Relaxed structures: P63/mmc La(0001) on Pm-3m LaMg(111)

9 cells of La(0001) on 4 of LaMg(111), with [2-1-10] along [10-1]; the film is strained by −0.4% and −0.4% in the plane and +0.6% along its normal. The learned potential PET-MAD placed the film on the substrate, for up to three pairs of terminations. DFT then relaxed up to 6 Å on each side of the interface, with the rest of the substrate held and the rest of the film rigid, and the same atoms of each slab alone.

The interface (La60Mg24), relaxed in r2SCAN+rVV10:
84
Lattice="11.2103 0 0 -5.6052 9.7084 0 0 0 36" pbc="T T F"
Mg 0.003 3.224 6.553
Mg 5.608 3.224 6.553
Mg -2.8 8.079 6.553
Mg 2.806 8.079 6.553
La 2.803 1.605 7.473
La 8.408 1.605 7.473
La 0.001 6.459 7.473
La 5.606 6.459 7.473
Mg 2.802 4.842 8.363
Mg 8.408 4.842 8.363
Mg 0 9.697 8.363
Mg 5.605 9.697 8.363
La -0.004 3.232 9.701
La 5.601 3.232 9.701
La -2.806 8.086 9.701
La 2.799 8.086 9.701
Mg 2.803 1.615 10.835
Mg 8.408 1.615 10.835
Mg 0 6.469 10.835
Mg 5.605 6.469 10.835
La 0 0 11.937
La 5.605 0 11.937
La -2.803 4.854 11.937
La 2.803 4.854 11.937
Mg 0 3.236 13.081
Mg 5.605 3.236 13.081
Mg -2.803 8.09 13.081
Mg 2.803 8.09 13.081
La 2.825 1.603 14.276
La 8.382 1.618 14.283
La -0.001 6.48 14.271
La 5.603 6.495 14.358
Mg 2.78 4.827 15.225
Mg -0.011 0.097 15.258
Mg -2.78 4.838 15.259
Mg -0.01 9.643 15.38
La 5.593 3.274 16.442
La -2.922 8.035 16.602
La 2.913 8 16.588
La 0.021 3.302 16.68
Mg 2.821 1.526 17.688
Mg 8.421 1.539 17.671
Mg -0.042 6.724 17.762
Mg 5.596 6.273 18.008
La -2.692 4.691 18.524
La 2.592 4.728 18.491
La 5.643 0.249 18.614
La 5.599 9.566 18.576
La 5.698 2.792 20.498
La -2.024 8.909 20.631
La 2.181 8.883 20.561
La 1.947 2.509 20.913
La 9.595 2.633 20.852
La 3.973 6.028 21.044
La 0.082 5.952 21.097
La 7.505 6.095 21.08
La 5.685 9.13 21.627
La 5.706 0.494 23.473
La 3.806 3.801 23.826
La 7.557 3.799 23.821
La 0.067 3.701 23.924
La 2.01 7.09 23.941
La 9.273 0.618 24.034
La -1.837 7.07 24.009
La 2.073 0.588 24.053
La 5.691 6.916 24.155
La 1.936 2.687 26.962
La 5.672 2.687 26.962
La 9.409 2.687 26.962
La 0.067 5.923 26.962
La 3.804 5.923 26.962
La 7.541 5.923 26.962
La -1.801 9.159 26.962
La 1.936 9.159 26.962
La 5.672 9.159 26.962
La 0.06 1.613 29.737
La 3.797 1.613 29.737
La 7.534 1.613 29.737
La -1.808 4.85 29.737
La 1.929 4.85 29.737
La 5.666 4.85 29.737
La -3.676 8.086 29.737
La 0.06 8.086 29.737
La 3.797 8.086 29.737

The strained slab of P63/mmc La(0001) alone (La36), relaxed in r2SCAN+rVV10:
36
Lattice="11.2103 0 0 -5.6052 9.7084 0 0 0 22.4" pbc="T T F"
La 1.944 2.707 6.85
La 7.543 5.931 6.848
La 5.677 2.665 6.854
La 9.459 2.683 6.855
La 0.07 5.913 6.853
La 3.854 5.927 6.856
La 5.677 9.141 6.853
La -1.752 9.168 6.853
La 1.936 9.18 6.853
La 1.907 0.563 9.648
La 5.646 0.565 9.691
La 9.384 0.561 9.712
La 0.047 3.803 9.68
La 3.781 3.8 9.71
La 7.518 3.792 9.653
La -1.827 7.038 9.707
La 1.91 7.034 9.651
La 5.65 7.036 9.684
La 1.941 2.711 12.771
La 5.678 2.711 12.771
La 9.415 2.711 12.771
La 0.073 5.947 12.771
La 3.81 5.947 12.771
La 7.546 5.947 12.771
La -1.796 9.183 12.771
La 1.941 9.183 12.771
La 5.678 9.183 12.771
La 0.066 1.637 15.546
La 3.803 1.637 15.546
La 7.54 1.637 15.546
La -1.802 4.873 15.546
La 1.934 4.873 15.546
La 5.671 4.873 15.546
La -3.671 8.109 15.546
La 0.066 8.109 15.546
La 3.803 8.109 15.546

The interface (La60Mg24), relaxed in r2SCAN+rVV10:
84
Lattice="11.2103 0 0 -5.6052 9.7084 0 0 0 38.4" pbc="T T F"
La 2.801 4.837 7.638
La 8.406 4.837 7.638
La -0.001 9.691 7.638
La 5.604 9.691 7.638
Mg -0.002 3.224 8.746
Mg 5.604 3.224 8.746
Mg -2.804 8.078 8.746
Mg 2.801 8.078 8.746
La 2.801 1.611 9.74
La 8.407 1.611 9.74
La -0.001 6.465 9.74
La 5.604 6.465 9.74
Mg 2.802 4.85 10.894
Mg 8.407 4.85 10.894
Mg 0 9.704 10.894
Mg 5.605 9.704 10.894
La -0.002 3.235 12.11
La 5.603 3.235 12.11
La -2.805 8.089 12.11
La 2.801 8.089 12.11
Mg 2.803 1.618 13.205
Mg 8.408 1.618 13.205
Mg 0 6.472 13.205
Mg 5.605 6.472 13.205
La 0 0 14.349
La 5.605 0 14.349
La -2.803 4.854 14.349
La 2.803 4.854 14.349
Mg -0.056 3.198 15.438
Mg 2.797 8.158 15.44
Mg 5.672 3.203 15.452
Mg -2.791 8.083 15.669
La 2.805 1.726 16.521
La 0.096 6.409 16.526
La 5.506 6.428 16.522
La 8.408 1.618 16.642
Mg -2.823 4.952 17.833
Mg -0.083 9.656 17.833
Mg -5.516 9.671 17.851
Mg 2.814 4.849 18.521
La -0.096 3.203 18.828
La 5.692 3.173 18.845
La 2.807 8.193 18.831
La -2.792 8.083 19.186
Mg 2.802 1.792 19.848
Mg 0.166 6.389 19.869
Mg 5.466 6.366 19.851
Mg 8.42 1.614 19.968
La 5.984 0.197 21.525
La 10.866 0.205 21.516
La 8.422 4.433 21.526
La 0.796 3.672 22.288
La 4.88 3.651 22.288
La 2.832 7.186 22.289
La 2.827 0.319 22.728
La 6.733 7.121 22.731
La -1.066 7.086 22.775
La 8.446 1.595 24.537
La 2.84 4.83 25.033
La 0.869 1.599 25.231
La 4.79 1.572 25.186
La -0.939 4.761 25.241
La 6.629 4.772 25.188
La 1.018 8.128 25.247
La 4.65 8.158 25.232
La -2.788 8.082 25.561
La 2.857 0.504 28.222
La 6.594 0.504 28.222
La 10.331 0.504 28.222
La 0.989 3.741 28.222
La 4.726 3.741 28.222
La 8.462 3.741 28.222
La -0.88 6.977 28.222
La 2.857 6.977 28.222
La 6.594 6.977 28.222
La -0.886 2.667 30.997
La 2.85 2.667 30.997
La 6.587 2.667 30.997
La -2.755 5.903 30.997
La 0.982 5.903 30.997
La 4.719 5.903 30.997
La -4.623 9.139 30.997
La -0.886 9.139 30.997
La 2.85 9.139 30.997
